Relaxed structures from a DFT study of the reaction GeH3* → GeH* + H2(g) (elimination from an adsorbed fragment; the group's H leaves with one of its own H atoms) at two bonded surface atoms (Ge-GeH3 and Ge-H) on otherwise H-covered Ge(110)

They can include metastable forms and reference structures, such as a clean host or a free molecule. Learned potentials proposed many of the starting structures, and made any amorphous part.

A slab (Ge61H26), relaxed in r2SCAN+rVV10 with the first 24 atoms held:
87
Lattice="12.0007 0 0 0 11.3144 0 0 0 25" pbc="T T F"
H 0 0.889 6
H 4 0.889 6
H 8.001 0.889 6
H 2 3.354 6
H 6 3.354 6
H 10.001 3.354 6
H 0 6.546 6
H 4 6.546 6
H 8.001 6.546 6
H 2 9.011 6
H 6 9.011 6
H 10.001 9.011 6
Ge 0 0 7.257
Ge 4 0 7.257
Ge 8.001 0 7.257
Ge 2 4.243 7.257
Ge 6 4.243 7.257
Ge 10.001 4.243 7.257
Ge 0 5.657 7.257
Ge 4 5.657 7.257
Ge 8.001 5.657 7.257
Ge 2 9.9 7.257
Ge 6 9.9 7.257
Ge 10.001 9.9 7.257
Ge 0 1.416 9.235
Ge 4 1.414 9.238
Ge 7.999 1.416 9.235
Ge 2.002 2.829 9.236
Ge 5.998 2.829 9.236
Ge 10 2.828 9.235
Ge 0.002 7.073 9.235
Ge 4 7.071 9.243
Ge 7.998 7.073 9.235
Ge 2.001 8.484 9.235
Ge 5.999 8.484 9.235
Ge 10.001 8.482 9.234
Ge 2.003 4.242 11.229
Ge 5.997 4.242 11.229
Ge 10 4.25 11.221
Ge 0.002 5.659 11.227
Ge 4 5.663 11.247
Ge 7.997 5.659 11.227
Ge 1.999 9.897 11.226
Ge 6 9.897 11.227
Ge 10 9.895 11.225
Ge 4 11.311 11.229
Ge 8.002 11.312 11.223
Ge 11.998 11.312 11.223
Ge 4 1.399 13.229
Ge 8.008 1.421 13.206
Ge 11.993 1.422 13.206
Ge 2.001 2.817 13.213
Ge 5.999 2.817 13.213
Ge 10 2.841 13.212
Ge 8 7.07 13.223
Ge 11.999 7.07 13.223
Ge 1.994 8.489 13.225
Ge 6.005 8.49 13.225
Ge 10 8.485 13.222
Ge 4 7.083 13.251
Ge 8.011 0.005 15.18
Ge 11.99 0.006 15.18
Ge 2.007 4.248 15.179
Ge 5.993 4.248 15.178
Ge 10 4.259 15.192
Ge 0.007 5.636 15.192
Ge 4 5.649 15.231
Ge 7.993 5.636 15.192
Ge 1.976 9.927 15.19
Ge 6.023 9.927 15.19
Ge 10 9.925 15.188
Ge 3.999 11.283 15.21
H 8.012 0.902 16.433
H 11.988 0.903 16.433
H 2.007 3.362 16.44
H 5.994 3.362 16.44
H 10 3.355 16.44
H 0.014 6.532 16.446
H 7.986 6.533 16.445
H 1.911 9.032 16.44
H 6.088 9.033 16.441
H 10.001 9.037 16.447
H 4 0.872 16.458
Ge 4.003 6.711 17.421
H 3.995 8.233 17.395
H 2.768 6.23 18.183
H 5.251 6.245 18.172

A slab (Ge61H24), relaxed in r2SCAN+rVV10 with the first 24 atoms held:
85
Lattice="12.0007 0 0 0 11.3144 0 0 0 25" pbc="T T F"
H 0 0.889 6
H 4 0.889 6
H 8.001 0.889 6
H 2 3.354 6
H 6 3.354 6
H 10.001 3.354 6
H 0 6.546 6
H 4 6.546 6
H 8.001 6.546 6
H 2 9.011 6
H 6 9.011 6
H 10.001 9.011 6
Ge 0 0 7.257
Ge 4 0 7.257
Ge 8.001 0 7.257
Ge 2 4.243 7.257
Ge 6 4.243 7.257
Ge 10.001 4.243 7.257
Ge 0 5.657 7.257
Ge 4 5.657 7.257
Ge 8.001 5.657 7.257
Ge 2 9.9 7.257
Ge 6 9.9 7.257
Ge 10.001 9.9 7.257
Ge 0.001 1.413 9.239
Ge 3.999 1.413 9.238
Ge 8.001 1.412 9.237
Ge 2 2.826 9.238
Ge 6 2.826 9.233
Ge 10.001 2.827 9.235
Ge 0 7.072 9.236
Ge 3.999 7.075 9.235
Ge 8.001 7.078 9.235
Ge 1.998 8.485 9.239
Ge 5.997 8.485 9.234
Ge 10.006 8.486 9.236
Ge 0.009 0.006 11.238
Ge 6.003 4.245 11.219
Ge 9.997 4.247 11.222
Ge 2.004 4.261 11.219
Ge 4.005 5.665 11.229
Ge 8 5.664 11.225
Ge 11.998 5.664 11.233
Ge 1.996 9.886 11.243
Ge 5.992 9.893 11.23
Ge 10.009 9.894 11.234
Ge 3.99 11.311 11.229
Ge 8.002 11.294 11.216
Ge 0.008 1.446 13.224
Ge 4.007 1.423 13.215
Ge 8.005 1.387 13.202
Ge 6.019 2.806 13.187
Ge 9.987 2.819 13.2
Ge 2.023 2.863 13.217
Ge 3.984 7.061 13.243
Ge 7.993 7.066 13.227
Ge 11.996 7.061 13.241
Ge 5.99 8.477 13.226
Ge 9.998 8.478 13.23
Ge 1.991 8.487 13.258
Ge 4.002 0.005 15.19
Ge 11.99 0.017 15.19
Ge 5.995 4.203 15.162
Ge 9.967 4.226 15.176
Ge 7.977 5.613 15.181
Ge 11.951 5.615 15.206
Ge 5.99 9.916 15.192
Ge 10.004 9.923 15.191
Ge 1.99 9.958 15.204
Ge 7.996 11.293 15.189
Ge 1.977 4.252 15.263
Ge 4.106 5.707 15.284
H 4.016 0.906 16.44
H 7.994 0.889 16.431
H 11.971 0.903 16.449
H 1.857 3.173 16.361
H 6.013 3.314 16.42
H 9.961 3.324 16.424
H 7.968 6.496 16.444
H 11.864 6.518 16.447
H 5.98 9.023 16.448
H 10.02 9.037 16.451
H 1.982 9.096 16.475
H 2.19 7.072 16.923
Ge 3.083 5.875 17.442
